Relaxed point defects in ReMo3Si8 (P4/mmm)

Each is one defect in a periodic cell, named by the atoms that it adds and removes. Nearby atoms may have rearranged, and its site needn't be the most stable one. Unless it was free, the lattice is the bulk crystal's, which may come from another functional.

One interstitial H atom (HMo12Re4Si32), relaxed in r2SCAN with the lattice free:
49
Lattice="9.0496 0.0038 -0.0001 0.0038 9.0496 -0.0001 -4.523 4.5228 7.8105" pbc="T T T"
Mo 6.767 2.266 -0.001
Mo 2.246 6.787 -0.001
Si -0.017 2.262 1.292
Si 4.508 2.268 1.296
Si 2.249 4.527 1.296
Si 6.763 4.531 1.298
Si -0.019 6.784 1.296
Si 4.512 6.783 1.298
Si 2.246 9.052 1.292
Si 6.769 9.05 1.296
Si 2.255 2.274 2.583
Si 6.769 2.265 2.597
Si -0.018 4.523 2.615
Si 4.508 4.527 2.62
Si 2.245 6.789 2.597
Si 6.77 6.789 2.6
Si -0.027 9.038 2.601
Si 4.507 9.051 2.615
Mo -0.022 2.267 3.897
Mo 4.507 2.264 3.902
Mo 2.245 4.526 3.902
Mo 6.772 4.525 3.903
Mo -0.017 6.785 3.902
Mo 4.505 6.791 3.903
Mo 2.251 9.047 3.897
Mo 6.77 9.052 3.902
H 1.104 10.17 4.791
Si -0.019 4.525 5.183
Si 4.514 4.533 5.185
Si -2.286 6.779 5.203
Si 2.247 6.786 5.203
Si -0.115 8.95 5.226
Si 4.509 9.05 5.183
Si -2.279 11.312 5.203
Si 2.345 11.41 5.241
Si -2.281 4.523 6.51
Si 2.243 4.551 6.521
Si -0.012 6.757 6.521
Si 4.507 6.788 6.51
Si 2.266 9.034 6.529
Si -2.308 9.053 6.521
Si -0.031 11.331 6.529
Si 4.535 11.311 6.521
Re -0.016 4.524 7.81
Re 4.507 4.526 7.809
Mo -2.278 6.787 7.807
Re -0.022 9.043 7.797
Re 4.508 9.053 7.809
Mo 2.253 11.318 7.801
